Relaxed structures: Pd5In3 with Co on 2 of 20 Pd sites

The cell and atoms relaxed within their starting symmetry. The learned potential PET-MAD chose the sites of any additives.

The crystal (Co2In12Pd18), relaxed in r2SCAN:
{"group": "C2/m", "cell": {"a": 11.281, "b": 8.488, "c": 12.267, "beta": 115.46}, "sites": [["Co", "4i", 0.0419, 0.5, 0.3811], ["In", "4g", 0, 0.2512, 0], ["In", "4h", 0, 0.2624, 0.5], ["In", "4i", 0.0898, 0, 0.8549], ["In", "4i", 0.0955, 0.5, 0.8598], ["In", "4i", 0.2301, 0, 0.6391], ["In", "4i", 0.2339, 0.5, 0.6392], ["Pd", "4e", 0.25, 0.25, 0], ["Pd", "4f", 0.25, 0.25, 0.5], ["Pd", "4i", 0.0392, 0, 0.3931], ["Pd", "4i", 0.1484, 0, 0.1105], ["Pd", "4i", 0.1535, 0.5, 0.1105], ["Pd", "8j", 0.0842, 0.257, 0.2478], ["Pd", "8j", 0.1609, 0.2528, 0.743]]}
